Relaxed structures from a DFT study of interstitial O near the interface of amorphous HfO2 on amorphous InGaZn4O7

They can include metastable forms and reference structures, such as a clean host or a free molecule. Learned potentials proposed many of the starting structures, and made any amorphous part.

A periodic cell (Ga11Hf40In11O158Zn44), relaxed in r2SCAN:
264
Lattice="11 0 0 0 11 0 0 0 26.5684" pbc="T T T"
O 4.389 8.594 0.131
O 10.943 7.108 0.554
O 2.939 6.464 0.666
In 1.473 2.517 0.829
O 6.769 8.958 0.922
O 9.715 9.489 0.877
Zn 7.342 7.103 1.116
Zn 0.144 10.786 1.05
O 6.18 5.539 1.307
Zn 5.917 1.778 1.418
Zn 2.858 8.359 1.444
O 1.867 9.963 1.425
O 1.275 4.47 1.471
O 5.176 10.969 1.508
In 7.989 10.502 1.588
O 10.867 1.57 2.017
Zn 4.438 6.018 1.955
Zn 3.328 0.06 2.113
Zn 10.175 7.934 2.175
O 7.816 1.439 2.299
O 2.639 1.86 2.448
Zn 5.532 9.151 2.516
O 5.431 3.222 2.578
O 8.919 4.13 2.652
Zn 6.944 4.362 2.68
Ga 9.311 2.365 2.763
O 8.432 7.265 2.775
O 4.236 7.801 2.862
Zn 1.492 5.185 3.204
O 3.474 5.409 3.58
O 0.135 6.529 3.633
O 7.048 9.965 3.58
Zn 0.999 1.849 3.695
In 3.754 3.208 3.716
O 10.269 9.198 3.901
O 4.004 10.595 3.972
In 9.067 5.718 4.097
Zn 5.794 0.246 4.392
O 1.738 3.523 4.42
Zn 8.223 8.711 4.446
O 9.97 1.897 4.506
O 2.201 8.393 4.54
O 7.117 4.894 4.598
Ga 3.612 7.048 4.582
Ga 0.421 7.979 4.749
Zn 10.151 10.963 4.713
O 5.041 2.071 5.03
O 1.288 0.328 5.076
Ga 2.753 10.066 5.137
Zn 6.398 3.368 5.445
O 8.31 7.22 5.651
O 5.052 7.384 5.694
O 10.069 4.977 5.837
Zn 1.059 4.697 5.879
Zn 9.578 3.086 6.097
O 2.381 6.127 6.133
Zn 6.563 6.17 6.053
O 8.907 10.415 6.098
O 6.008 10.86 6.39
Ga 1.209 1.383 6.626
O 0.129 7.975 6.563
O 7.783 2.443 6.715
Zn 4.702 1.345 6.782
O 5.384 4.508 6.829
Zn 5.335 8.977 6.781
Ga 7.694 0.524 6.922
O 0.484 3.026 6.915
O 3.293 9.541 6.86
Zn 3.777 5.403 7.284
In 9.505 6.598 7.301
O 2.873 1.179 7.4
Zn 10.216 9.601 7.362
Zn 2.039 7.761 7.47
O 0.128 0.332 7.692
O 7.652 5.569 7.916
In 6.598 3.713 8.407
O 6.324 8.411 8.38
O 5.243 2.077 8.517
Ga 2.694 10.512 8.464
O 3.598 6.993 8.557
O 7.722 0.323 8.738
Zn 0.686 3.916 8.708
O 10.694 5.574 8.705
O 9.422 8.423 8.736
O 1.503 9.133 8.846
O 2.64 4.225 8.856
Zn 3.328 2.424 9.217
Ga 0.261 0.964 9.43
In 6.811 6.578 9.535
Zn 5.796 0.591 9.609
Zn 4.641 8.416 9.597
O 4.232 10.331 9.595
O 2.064 0.825 9.832
O 10.71 2.638 9.81
In 7.787 9.422 9.821
O 5.438 5.001 9.998
In 3.418 5.704 10.188
In 10.982 8.97 10.308
Zn 8.305 1.418 10.421
O 7.345 3.151 10.398
Ga 10.298 5.908 10.445
O 10.109 10.922 10.355
O 8.453 6.158 10.833
O 6.354 8.119 10.909
O 0.569 7.102 11.013
O 6.957 0.056 11.096
O 4.043 2.199 11.062
O 3.817 7.557 11.342
Zn 5.535 3.446 11.352
O 9.062 8.904 11.518
In 3.342 10.994 11.519
Zn 8.361 4.309 11.615
O 10.313 4.56 11.721
Zn 10.776 2.672 11.774
O 1.58 9.842 11.938
O 1.798 4.383 12.146
Zn 2.076 7.942 12.086
O 2.986 5.256 12.174
Zn 9.486 10.683 12.245
O 9.094 1.632 12.298
Zn 2.715 2.596 12.447
Zn 8.291 7.417 12.477
Ga 5.234 8.062 12.489
O 4.788 9.85 12.621
Zn 6.465 10.83 12.943
O 0.957 1.807 13.016
Zn 0.366 5.524 13.145
O 5.233 3.94 13.242
O 6.525 7.024 13.369
O 3.697 0.974 13.46
O 8.2 4.126 13.561
O 1.416 7.165 13.713
Zn 1.056 10.873 13.693
O 9.573 6.661 13.844
O 6.581 1.595 13.862
Ga 8.295 2.301 13.873
Zn 6.535 5.114 13.941
O 10.212 10.008 13.901
Zn 3.683 4.973 13.996
Zn 10.739 8.158 14.289
O 7.171 9.568 14.279
O 2.938 3.192 14.407
O 4.486 8.139 14.611
Zn 4.087 10.267 14.576
Hf 4.823 2.208 14.705
O 10.877 4.272 14.705
O 2.198 9.77 14.905
Hf 1.098 2.701 15
O 9.322 1.548 15.202
Hf 9.249 5.286 15.374
Hf 2.552 7.734 15.377
Hf 8.741 10.327 15.382
Hf 6.497 7.856 15.496
O 0.962 0.879 15.65
O 3.022 5.773 15.588
O 7.241 5.911 15.6
O 4.758 0.658 16.021
O 5.026 3.769 16.066
O 0.615 7.931 16.11
O 8.465 8.332 16.105
O 8.17 3.776 16.239
O 7.535 0.455 16.558
O 10.239 9.997 16.636
O 1.808 3.301 16.831
Hf 1.308 10.281 16.878
O 5.367 6.552 17.019
O 5.836 9.097 16.963
Hf 8.731 2.075 17.225
O 9.8 6.025 17.153
O 2.886 8.735 17.173
Hf 3.34 4.618 17.251
Hf 6.571 4.709 17.383
Hf 10.098 8.03 17.465
Hf 5.838 0.055 17.676
O 1.948 0.678 18.113
O 10.229 3.504 18.073
Hf 4.458 7.9 18.183
O 10.14 1.017 18.303
O 7.222 2.832 18.327
O 2.99 6.234 18.435
Hf 0.888 2.28 18.519
O 4.889 4.247 18.548
O 0.34 9.361 18.638
O 7.659 5.785 18.747
O 8.741 8.637 18.919
O 7.47 0.247 19.024
O 4.725 9.851 18.966
O 5.069 1.465 19.214
O 2.313 3.793 19.22
Hf 9.546 5.095 19.202
O 0.278 6.819 19.343
Hf 9.339 10.583 19.573
O 5.61 7.403 19.841
Hf 4.176 3.198 20.129
Hf 1.812 5.649 20.154
Hf 7.192 1.961 20.316
Hf 7.641 7.668 20.304
O 8.63 3.612 20.382
Hf 1.046 8.746 20.389
O 0.616 1.975 20.521
O 2.379 10.284 20.581
Hf 4.338 10.935 20.563
O 2.696 7.541 20.736
O 8.967 1.101 20.846
O 10.922 4.646 20.753
O 8.954 6.377 20.95
O 5.89 3.382 21.126
O 10.856 10.316 21.053
O 3.324 1.636 21.203
O 3.553 4.951 21.238
O 8.333 9.492 21.287
O 6.143 0.496 21.436
Hf 9.995 2.721 21.577
Hf 4.678 7.341 21.687
Hf 1.566 0.697 21.855
O 4.698 9.412 21.896
O 10.943 7.946 22.066
O 6.697 7.96 22.17
O 1.381 5.877 22.352
Hf 10.188 5.879 22.501
O 5.752 5.852 22.645
O 7.854 2.51 22.679
Hf 6.585 10.013 22.715
O 1.7 3.18 22.926
Hf 9.887 9.839 22.861
O 10.816 1.119 22.952
Hf 6.533 4.037 22.988
O 1.583 9.699 23.021
O 10.285 3.914 23.216
Hf 2.917 4.604 23.175
O 3.579 7.268 23.389
Hf 1.549 7.677 23.448
O 8.269 5.457 23.465
O 4.613 3.443 23.631
O 8.276 10.854 23.562
O 2.357 0.948 23.796
O 8.843 8.226 23.774
Hf 7.099 7.054 24.104
O 5.72 0.57 24.236
Hf 0.517 2.436 24.492
O 10.959 6.705 24.486
O 6.065 8.871 24.509
Hf 7.753 1.477 24.655
O 10.748 9.68 24.768
Hf 4.058 1.845 24.857
Zn 9.126 4.113 24.919
O 2.452 5.648 24.869
O 7.169 3.545 24.985
Hf 1.824 10.4 25.027
O 9.534 2.069 25.125
O 5.59 6.085 25.256
O 2.127 8.378 25.282
Hf 3.901 7.132 25.483
O 2.389 2.907 25.55
Hf 9.843 8.083 25.648
O 10.977 4.086 25.744
O 3.657 10.999 25.775
O 8.178 6.993 25.916
O 0.813 0.878 26.054
Hf 5.559 10.159 26.067
O 7.283 0.37 26.319
Zn 5.895 4.375 26.275
O 5.085 2.584 26.385
Hf 1.077 5.636 26.403

A periodic cell (Ga11Hf40In11O158Zn44, charge +1, net moment 1 μB), relaxed in r2SCAN:
264
Lattice="11 0 0 0 11 0 0 0 26.5684" pbc="T T T"
O 4.389 8.613 0.138
O 10.948 7.112 0.546
O 2.951 6.473 0.661
In 1.481 2.509 0.845
O 6.779 8.973 0.915
O 9.724 9.495 0.868
Zn 7.343 7.114 1.112
Zn 0.166 10.781 1.056
O 6.186 5.548 1.308
Zn 5.923 1.794 1.413
Zn 2.864 8.366 1.45
O 1.288 4.47 1.478
O 1.869 9.965 1.502
O 5.179 10.983 1.517
In 8 10.517 1.575
O 10.878 1.567 2.027
Zn 4.44 6.024 1.955
Zn 3.339 0.064 2.145
Zn 10.187 7.934 2.169
O 7.821 1.443 2.312
O 2.647 1.865 2.471
Zn 5.545 9.161 2.51
O 5.443 3.228 2.591
O 8.933 4.131 2.655
Zn 6.958 4.371 2.674
Ga 9.321 2.365 2.766
O 8.444 7.26 2.776
O 4.256 7.806 2.867
Zn 1.501 5.183 3.214
O 3.482 5.422 3.601
O 0.143 6.524 3.64
O 7.067 9.964 3.58
Zn 1.007 1.852 3.712
In 3.764 3.216 3.725
O 10.272 9.191 3.907
O 4.031 10.59 3.997
In 9.088 5.709 4.102
Zn 5.823 0.265 4.376
O 1.75 3.53 4.444
Zn 8.225 8.666 4.402
O 9.982 1.898 4.512
O 7.135 4.894 4.599
Ga 3.646 7.062 4.583
O 2.215 8.375 4.557
Zn 10.151 10.959 4.705
Ga 0.429 7.977 4.751
O 5.052 2.074 5.041
O 1.303 0.322 5.089
Ga 2.765 10.053 5.143
Zn 6.402 3.375 5.438
O 8.32 7.21 5.662
O 5.082 7.402 5.7
Zn 1.079 4.694 5.908
O 10.091 4.975 5.855
Zn 9.598 3.084 6.101
Zn 6.577 6.166 6.055
O 8.948 10.453 6.136
O 2.408 6.12 6.209
O 6.046 10.873 6.388
Ga 1.225 1.371 6.638
O 0.138 7.96 6.567
O 7.799 2.455 6.731
Zn 5.423 9.012 6.702
Zn 4.709 1.327 6.783
O 5.426 4.536 6.842
Ga 7.72 0.542 6.948
O 0.489 3.004 6.941
O 3.313 9.521 6.863
Zn 3.758 5.301 7.343
In 9.527 6.583 7.312
O 2.888 1.172 7.427
Zn 10.23 9.582 7.355
Zn 2.054 7.719 7.483
O 0.229 0.262 7.737
O 7.697 5.545 7.967
O 6.443 8.397 8.331
In 6.65 3.676 8.387
Ga 2.67 10.489 8.437
O 5.267 2.07 8.506
Zn 0.715 3.88 8.741
O 10.734 5.56 8.737
O 3.609 6.969 8.701
O 9.455 8.405 8.748
O 7.749 0.332 8.765
O 2.701 4.2 8.798
O 1.554 9.063 8.882
Zn 3.347 2.395 9.238
Zn 4.71 8.427 9.361
Ga 0.271 0.937 9.462
O 4.238 10.29 9.543
In 6.81 6.509 9.573
Zn 5.755 0.645 9.693
O 10.658 2.599 9.804
In 7.766 9.407 9.771
O 2.077 0.79 9.876
O 5.437 4.912 10.008
In 3.463 5.622 10.268
In 10.989 8.939 10.301
Zn 8.322 1.39 10.424
O 7.393 3.132 10.399
O 10.144 10.872 10.398
Ga 10.283 5.897 10.456
O 5.979 7.955 10.838
O 8.443 6.134 10.888
O 4.198 2.004 11.04
O 6.925 0.001 11.105
O 0.481 7.112 11.123
Zn 5.611 3.368 11.35
O 1.842 3.547 11.361
O 8.914 8.883 11.497
In 3.338 10.799 11.46
Zn 8.399 4.274 11.647
Zn 10.815 2.64 11.785
O 10.384 4.562 11.76
O 2.196 4.808 11.827
O 1.594 9.696 11.921
O 3.701 6.771 12.145
Zn 2.034 7.846 12.194
Zn 9.415 10.637 12.244
O 9.097 1.616 12.302
Zn 2.804 2.267 12.441
Zn 8.301 7.404 12.547
Ga 5.156 7.889 12.569
O 4.719 9.689 12.599
Zn 6.388 10.763 12.942
O 0.964 1.662 13.014
O 5.112 4.027 13.131
Zn 0.222 5.597 13.196
O 3.691 0.86 13.449
O 6.557 7.017 13.42
O 8.146 4.098 13.567
Zn 3.483 5.109 13.623
Zn 1.02 10.783 13.71
O 6.515 1.624 13.794
O 1.355 7.084 13.82
Ga 8.266 2.268 13.878
O 9.547 6.644 13.902
O 10.175 9.948 13.88
Zn 6.465 5.081 13.966
O 2.894 3.205 14.211
O 7.138 9.581 14.296
Zn 10.722 8.14 14.414
Zn 4.071 10.2 14.634
Hf 4.796 2.241 14.687
O 10.854 4.221 14.663
O 4.492 8.169 14.726
O 2.159 9.687 14.896
Hf 1.09 2.66 14.963
O 9.308 1.513 15.195
Hf 9.222 5.229 15.41
O 3.073 5.715 15.434
Hf 8.723 10.311 15.384
Hf 2.558 7.678 15.469
Hf 6.487 7.835 15.544
O 0.976 0.851 15.647
O 7.228 5.873 15.621
O 4.735 0.668 15.986
O 5.048 3.739 16.019
O 8.457 8.318 16.109
O 8.152 3.723 16.237
O 0.634 7.893 16.199
O 7.499 0.46 16.524
O 10.243 9.964 16.614
O 1.856 3.275 16.747
Hf 1.304 10.274 16.903
O 5.35 6.565 17.02
O 5.852 9.103 17.006
Hf 3.354 4.629 17.151
O 9.785 6.011 17.154
O 2.894 8.786 17.204
Hf 8.701 2.036 17.255
Hf 6.575 4.706 17.404
Hf 10.085 8.021 17.505
Hf 5.824 0.075 17.67
O 1.957 0.689 18.109
O 10.232 3.5 18.055
Hf 4.458 7.92 18.211
O 10.158 1.008 18.282
O 2.943 6.246 18.302
O 7.224 2.872 18.352
Hf 0.897 2.294 18.499
O 4.866 4.26 18.497
O 7.654 5.788 18.739
O 0.305 9.398 18.666
O 8.713 8.67 18.914
O 7.502 0.32 18.979
O 4.736 9.874 18.979
O 5.066 1.482 19.196
O 2.3 3.814 19.164
Hf 9.538 5.09 19.199
O 0.263 6.853 19.315
Hf 9.353 10.599 19.58
O 5.623 7.413 19.841
Hf 4.164 3.221 20.095
Hf 1.815 5.672 20.088
Hf 7.196 1.988 20.339
Hf 7.643 7.698 20.318
O 8.638 3.633 20.39
Hf 1.058 8.77 20.394
O 0.627 1.995 20.501
O 2.744 7.562 20.611
O 2.382 10.307 20.569
Hf 4.338 10.968 20.561
O 10.939 4.666 20.728
O 8.98 1.124 20.844
O 8.964 6.399 20.93
O 5.873 3.416 21.102
O 10.866 10.345 21.063
O 3.318 1.668 21.186
O 3.532 4.968 21.186
O 8.338 9.516 21.282
O 6.15 0.511 21.423
Hf 10.018 2.738 21.569
Hf 4.672 7.385 21.682
Hf 1.569 0.714 21.847
O 4.688 9.446 21.902
O 10.938 7.982 22.064
O 6.691 7.991 22.173
O 1.386 5.937 22.311
Hf 10.194 5.898 22.48
O 5.723 5.881 22.632
O 7.82 2.525 22.657
Hf 6.57 10.044 22.733
O 10.825 1.154 22.944
O 1.702 3.239 22.946
Hf 9.872 9.866 22.858
Hf 6.521 4.069 22.973
O 1.622 9.716 23.006
Hf 2.925 4.664 23.144
O 10.278 3.943 23.201
O 8.256 5.489 23.436
O 3.55 7.283 23.366
Hf 1.52 7.704 23.472
O 4.604 3.477 23.625
O 8.268 10.887 23.559
O 2.359 0.986 23.783
O 8.823 8.265 23.784
Hf 7.094 7.075 24.105
O 5.713 0.586 24.228
Hf 0.522 2.465 24.496
O 10.937 6.715 24.473
O 6.039 8.886 24.512
Hf 7.743 1.51 24.652
O 10.77 9.673 24.739
Hf 4.053 1.881 24.855
Zn 9.124 4.145 24.903
O 2.439 5.678 24.857
O 7.17 3.579 24.967
Hf 1.834 10.428 25.005
O 9.531 2.094 25.105
O 5.583 6.108 25.251
O 2.134 8.409 25.291
Hf 3.898 7.16 25.475
O 2.386 2.917 25.576
Hf 9.839 8.096 25.645
O 10.971 4.106 25.738
O 3.654 0.027 25.775
O 8.178 6.997 25.911
O 0.811 0.88 26.05
Hf 5.551 10.182 26.07
O 7.276 0.398 26.317
Zn 5.9 4.4 26.266
O 5.1 2.605 26.379
Hf 1.085 5.634 26.411

A periodic cell (Ga11Hf40In11O158Zn44, charge +1, net moment 1 μB), relaxed in r2SCAN:
264
Lattice="11 0 0 0 11 0 0 0 26.5684" pbc="T T T"
O 4.395 8.602 0.134
O 10.947 7.118 0.549
O 2.942 6.478 0.669
In 1.488 2.523 0.83
O 6.78 8.975 0.916
O 9.722 9.503 0.872
Zn 7.345 7.118 1.113
Zn 0.153 10.796 1.052
O 6.187 5.551 1.3
Zn 5.921 1.796 1.422
Zn 2.857 8.372 1.43
O 1.872 9.976 1.439
O 1.283 4.475 1.477
O 5.178 10.986 1.507
In 7.999 10.521 1.578
Zn 4.442 6.021 1.941
O 10.883 1.578 2.019
Zn 3.332 0.074 2.118
Zn 10.187 7.952 2.164
O 7.826 1.455 2.295
O 2.65 1.877 2.457
Zn 5.541 9.181 2.499
O 5.452 3.236 2.598
O 8.947 4.145 2.616
Ga 9.325 2.378 2.746
Zn 6.972 4.374 2.655
O 8.446 7.275 2.77
O 4.264 7.816 2.857
Zn 1.493 5.183 3.215
O 3.476 5.428 3.574
O 0.15 6.55 3.62
O 7.054 9.98 3.577
Zn 1.007 1.872 3.701
In 3.765 3.222 3.722
O 10.271 9.218 3.895
O 4.016 10.602 3.974
In 9.113 5.718 4.069
Zn 5.802 0.259 4.393
O 1.756 3.538 4.444
Zn 8.24 8.711 4.402
O 9.975 1.921 4.498
Ga 3.598 7.091 4.522
O 2.2 8.427 4.511
O 7.167 4.894 4.577
Ga 0.425 8 4.738
Zn 10.149 10.986 4.699
O 5.049 2.077 5.037
O 1.292 0.349 5.081
Ga 2.753 10.091 5.133
Zn 6.416 3.373 5.409
O 8.333 7.237 5.636
O 10.099 4.991 5.831
O 4.999 7.308 5.765
Zn 1.105 4.698 5.929
Zn 6.658 6.172 6.02
Zn 9.584 3.105 6.085
O 2.373 6.177 6.133
O 8.911 10.448 6.092
O 6.003 10.865 6.396
Ga 1.211 1.387 6.639
O 0.124 7.999 6.552
O 7.785 2.456 6.714
Zn 4.699 1.363 6.789
O 5.43 4.522 6.796
Zn 5.332 8.991 6.79
O 3.293 9.541 6.85
Ga 7.689 0.538 6.918
O 0.476 3.023 6.938
Zn 4.054 5.786 7.049
In 9.525 6.601 7.286
Zn 10.188 9.61 7.343
O 2.874 1.177 7.419
Zn 2.01 7.768 7.462
O 0.162 0.302 7.706
O 7.679 5.571 7.916
In 6.61 3.709 8.383
O 6.347 8.4 8.363
O 5.235 2.089 8.531
O 3.631 7.03 8.541
Ga 2.69 10.504 8.458
O 7.724 0.326 8.733
O 10.682 5.573 8.707
O 9.424 8.419 8.729
Zn 0.593 3.87 8.754
O 1.534 9.105 8.873
O 2.479 4.128 9.107
Zn 3.315 2.404 9.244
Ga 0.252 0.938 9.441
In 6.835 6.562 9.536
Zn 5.803 0.604 9.615
Zn 4.66 8.411 9.601
O 4.238 10.322 9.586
O 10.565 2.573 9.816
In 7.775 9.418 9.805
O 2.051 0.808 9.853
O 5.446 4.987 9.977
In 3.43 5.666 10.101
In 10.972 8.953 10.29
Zn 8.341 1.426 10.388
O 7.36 3.152 10.391
Ga 10.301 5.92 10.44
O 10.107 10.885 10.363
O 8.464 6.13 10.857
O 6.302 8.094 10.887
O 0.562 7.103 11.029
O 6.967 0.052 11.093
O 4.066 2.162 11.09
Zn 5.557 3.426 11.328
O 3.779 7.444 11.368
O 9.03 8.877 11.505
In 3.345 10.937 11.5
Zn 8.403 4.282 11.608
O 10.402 4.565 11.723
Zn 10.749 2.637 11.774
O 1.577 9.834 11.954
Zn 2.058 7.946 12.096
O 1.859 4.356 12.192
O 2.965 5.149 12.192
Zn 9.443 10.654 12.237
O 9.085 1.612 12.309
Zn 2.764 2.468 12.491
Zn 8.289 7.409 12.494
Ga 5.208 8.006 12.49
O 4.779 9.801 12.605
Zn 6.453 10.808 12.931
O 0.976 1.823 12.991
O 5.216 3.969 13.209
Zn 0.268 5.57 13.202
O 6.533 7.012 13.364
O 3.706 0.924 13.467
O 8.213 4.109 13.542
O 1.407 7.133 13.712
Zn 1.043 10.858 13.698
O 6.569 1.593 13.858
Ga 8.292 2.286 13.883
Zn 6.561 5.102 13.919
O 9.567 6.652 13.866
O 10.195 9.997 13.889
Zn 3.758 4.936 14.11
Zn 10.732 8.164 14.314
O 7.156 9.563 14.28
O 2.934 3.16 14.379
O 4.477 8.1 14.601
Zn 4.083 10.218 14.573
Hf 4.826 2.171 14.73
O 10.862 4.264 14.709
O 2.191 9.736 14.897
Hf 1.087 2.696 15.014
O 9.327 1.541 15.21
Hf 9.237 5.273 15.414
Hf 2.537 7.715 15.393
Hf 8.733 10.315 15.384
Hf 6.492 7.846 15.501
O 0.972 0.853 15.601
O 2.981 5.752 15.612
O 7.235 5.898 15.597
O 4.745 0.636 16.025
O 4.997 3.769 16.036
O 0.606 7.898 16.113
O 8.461 8.323 16.104
O 8.152 3.757 16.229
O 7.523 0.449 16.548
O 10.249 9.982 16.618
O 1.8 3.286 16.819
Hf 1.311 10.277 16.88
O 5.354 6.544 17.015
O 5.828 9.089 16.961
Hf 8.717 2.061 17.234
O 9.791 6.022 17.173
O 2.88 8.732 17.174
Hf 3.315 4.617 17.29
Hf 6.56 4.702 17.388
Hf 10.099 8.029 17.483
Hf 5.836 0.048 17.689
O 1.935 0.692 18.09
O 10.217 3.5 18.065
Hf 4.456 7.895 18.189
O 10.137 1.009 18.296
O 7.209 2.833 18.325
O 2.984 6.242 18.448
Hf 0.869 2.283 18.532
O 4.879 4.229 18.54
O 0.338 9.37 18.637
O 7.643 5.767 18.736
O 8.731 8.643 18.915
O 7.471 0.257 19.015
O 4.724 9.846 18.97
O 5.062 1.461 19.211
O 2.302 3.804 19.207
Hf 9.529 5.09 19.212
O 0.276 6.835 19.344
Hf 9.336 10.584 19.583
O 5.61 7.404 19.842
Hf 4.166 3.198 20.142
Hf 1.797 5.655 20.171
Hf 7.186 1.964 20.322
Hf 7.637 7.685 20.317
O 8.625 3.611 20.378
Hf 1.044 8.753 20.393
O 0.608 1.98 20.523
O 2.372 10.296 20.574
Hf 4.331 10.938 20.565
O 2.689 7.545 20.746
O 8.963 1.105 20.846
O 10.915 4.651 20.753
O 8.946 6.382 20.945
O 5.884 3.388 21.122
O 10.852 10.322 21.055
O 3.319 1.641 21.203
O 3.538 4.942 21.24
O 8.329 9.499 21.282
O 6.138 0.502 21.435
Hf 9.986 2.726 21.589
Hf 4.674 7.35 21.692
Hf 1.562 0.702 21.862
O 4.691 9.421 21.9
O 10.94 7.952 22.065
O 6.692 7.973 22.175
O 1.374 5.88 22.356
Hf 10.178 5.892 22.51
O 5.749 5.86 22.637
O 7.852 2.52 22.671
Hf 6.577 10.026 22.724
O 1.689 3.181 22.923
Hf 9.886 9.847 22.866
O 10.811 1.126 22.955
Hf 6.529 4.047 22.987
O 1.58 9.707 23.016
O 10.277 3.926 23.22
Hf 2.906 4.603 23.183
O 3.576 7.273 23.39
Hf 1.548 7.684 23.449
O 8.264 5.468 23.463
O 4.609 3.45 23.629
O 8.273 10.863 23.559
O 2.364 0.954 23.793
O 8.842 8.234 23.772
Hf 7.096 7.064 24.107
O 5.718 0.577 24.234
Hf 0.511 2.445 24.498
O 10.955 6.714 24.482
O 6.059 8.879 24.512
Hf 7.753 1.487 24.654
O 10.75 9.689 24.766
Hf 4.059 1.854 24.86
Zn 9.123 4.124 24.926
O 2.45 5.659 24.873
O 7.167 3.552 24.98
Hf 1.826 10.41 25.024
O 9.532 2.078 25.128
O 5.588 6.093 25.252
O 2.131 8.39 25.28
O 2.389 2.921 25.544
Hf 3.902 7.143 25.481
Hf 9.844 8.092 25.646
O 10.975 4.095 25.747
O 3.657 0.009 25.779
O 8.179 7 25.914
O 0.818 0.889 26.053
Hf 5.559 10.171 26.067
O 7.281 0.386 26.316
Zn 5.894 4.385 26.268
O 5.081 2.598 26.391
Hf 1.079 5.639 26.409
